Relaxed surfaces of Ba2Ti5N2O7 (Fmm2)

Miller indices refer to the conventional cell with roughly a = 45.6 Å, b = 5.8 Å, c = 5.8 Å. A slab's termination, or an adsorbate's site, needn't be the most stable one. Unless it was free, the lattice is the bulk crystal's, which may come from another functional.

A (100) slab (4 Ba, 4 N, 14 O and 10 Ti atoms), relaxed in r2SCAN:
32
Lattice="4.1316 0 0 -0.0112 4.1316 0 0 0 35.9539" pbc="T T F"
O 0.044 4.076 7.928
Ba 1.984 2.141 8.006
Ti 4.019 0.112 9.792
O -0.003 1.993 9.821
O 2.127 4.129 9.821
O 0.015 4.105 11.8
Ba 2.04 2.086 11.858
Ti -0.006 4.126 13.74
O -0.004 2.061 13.798
O 2.059 4.13 13.798
Ti -0.003 2.062 15.812
N -0.008 4.128 15.839
Ti 2.059 4.129 15.812
O 2.063 2.063 15.853
N -0.002 2.063 17.977
Ti 2.063 2.063 17.977
Ti -0.008 4.128 17.977
N 2.058 4.128 17.977
Ti -0.003 2.062 20.142
O 2.063 2.063 20.101
N -0.008 4.128 20.115
Ti 2.059 4.129 20.142
O -0.004 2.061 22.156
Ti -0.006 4.126 22.214
O 2.059 4.13 22.156
Ba 2.04 2.086 24.096
O 0.015 4.105 24.153
O -0.003 1.993 26.133
O 2.127 4.129 26.133
Ti 4.019 0.112 26.162
Ba 1.984 2.141 27.948
O 0.044 4.076 28.026

A (100) slab with Ba4Ti2O8 beyond the crystal's formula (8 Ba, 4 N, 22 O and 12 Ti atoms), relaxed in r2SCAN:
46
Lattice="4.1316 0 0 -0.0112 4.1316 0 0 0 49.1034" pbc="T T F"
Ba 4.04 0.091 8.038
O 2.126 2 7.992
O 0.056 2.081 9.885
Ti 1.939 2.187 9.883
O 2.039 4.07 9.885
Ba 4.074 0.058 11.786
O 2.108 2.018 11.841
O 0.032 4.088 14.476
Ba 2.011 2.115 14.558
Ti 4.016 0.115 16.386
O -0.001 1.981 16.412
O 2.139 4.127 16.412
Ba 2.041 2.085 18.42
O 0.02 4.1 18.374
Ti -0.001 4.122 20.316
O -0.001 2.057 20.373
O 2.063 4.127 20.373
Ti 0.001 2.058 22.384
O 2.067 2.059 22.427
N -0.004 4.125 22.414
Ti 2.062 4.125 22.384
N 0.001 2.059 24.552
Ti 2.067 2.059 24.552
Ti -0.004 4.125 24.552
N 2.061 4.125 24.552
Ti 0.001 2.058 26.72
O 2.067 2.059 26.677
N -0.004 4.125 26.689
Ti 2.062 4.125 26.72
O -0.001 2.057 28.731
O 2.063 4.127 28.731
Ti -0.001 4.122 28.787
Ba 2.041 2.085 30.684
O 0.02 4.1 30.729
Ti 4.016 0.115 32.717
O -0.001 1.981 32.691
O 2.139 4.127 32.691
Ba 2.011 2.115 34.546
O 0.032 4.088 34.627
Ba 4.074 0.058 37.318
O 2.108 2.018 37.262
O 0.056 2.081 39.218
Ti 1.939 2.187 39.22
O 2.039 4.07 39.218
Ba 4.04 0.091 41.066
O 2.126 2 41.111

A (100) slab with Ba4Ti4O12 beyond the crystal's formula (8 Ba, 4 N, 26 O and 14 Ti atoms), relaxed in r2SCAN:
52
Lattice="4.1316 0 0 -0.0112 4.1316 0 0 0 53.0079" pbc="T T F"
O 0.054 1.9 7.938
O 2.221 4.073 7.938
Ti 4.016 0.115 8.053
Ba 2.021 2.105 9.767
O 0.045 4.075 9.893
Ti 4.002 0.129 11.907
O -0.002 1.974 11.871
O 2.147 4.128 11.871
Ba 2.005 2.121 13.699
O 0.033 4.087 13.796
O 2.092 2.034 16.431
Ba 4.073 0.058 16.519
Ti 1.935 2.191 18.338
O 0.067 2.072 18.365
O 2.049 4.059 18.365
O 2.08 2.046 20.328
Ba 4.102 0.03 20.376
O 2.06 0.003 22.326
Ti 2.058 2.068 22.269
O 4.123 2.072 22.326
Ti 2.061 0.004 24.338
Ti 4.122 2.07 24.338
O 4.127 0.004 24.379
N 2.056 2.07 24.366
N 2.061 0.004 26.504
Ti 4.127 0.004 26.504
Ti 2.056 2.07 26.504
N 4.122 2.07 26.504
O 4.127 0.004 28.629
N 2.056 2.07 28.642
Ti 2.061 0.004 28.67
Ti 4.122 2.07 28.67
O 2.06 0.003 30.682
Ti 2.058 2.068 30.739
O 4.123 2.072 30.682
Ba 4.102 0.03 32.631
O 2.08 2.046 32.68
O 0.067 2.072 34.643
O 2.049 4.059 34.643
Ti 1.935 2.191 34.67
Ba 4.073 0.058 36.489
O 2.092 2.034 36.577
O 0.033 4.087 39.212
Ba 2.005 2.121 39.309
Ti 4.002 0.129 41.101
O -0.002 1.974 41.137
O 2.147 4.128 41.137
O 0.045 4.075 43.115
Ba 2.021 2.105 43.241
Ti 4.016 0.115 44.955
O 0.054 1.9 45.07
O 2.221 4.073 45.07
